Relaxed crystal structures

Sc5Se8 (C2/m), relaxed in r2SCAN:
{"group": "C2/m", "cell": {"a": 12.669, "b": 7.703, "c": 9.083, "beta": 133.1}, "sites": [["Sc", "2a", 0, 0, 0], ["Sc", "4h", 0, 0.2607, 0.5], ["Sc", "4i", 0.2709, 0, 0.0074], ["Se", "4i", 0.0238, 0, 0.3199], ["Se", "4i", 0.456, 0, 0.6625], ["Se", "8j", 0.2108, 0.2388, 0.1686]]}

Sc3Se4 (Cmmm), relaxed in r2SCAN:
{"group": "Cmmm", "cell": {"a": 7.74, "b": 10.718, "c": 3.845}, "sites": [["Sc", "2a", 0, 0, 0], ["Sc", "4f", 0.25, 0.25, 0.5], ["Se", "4h", 0.2458, 0, 0.5], ["Se", "4i", 0, 0.2542, 0]]}

Sc2Se (Pnma), relaxed in r2SCAN:
{"group": "Pnma", "cell": {"a": 7.289, "b": 3.583, "c": 9.441}, "sites": [["Sc", "4c", 0.0154, 0.25, 0.1743], ["Sc", "4c", 0.335, 0.25, 0.9478], ["Se", "4c", 0.1892, 0.25, 0.6713]]}
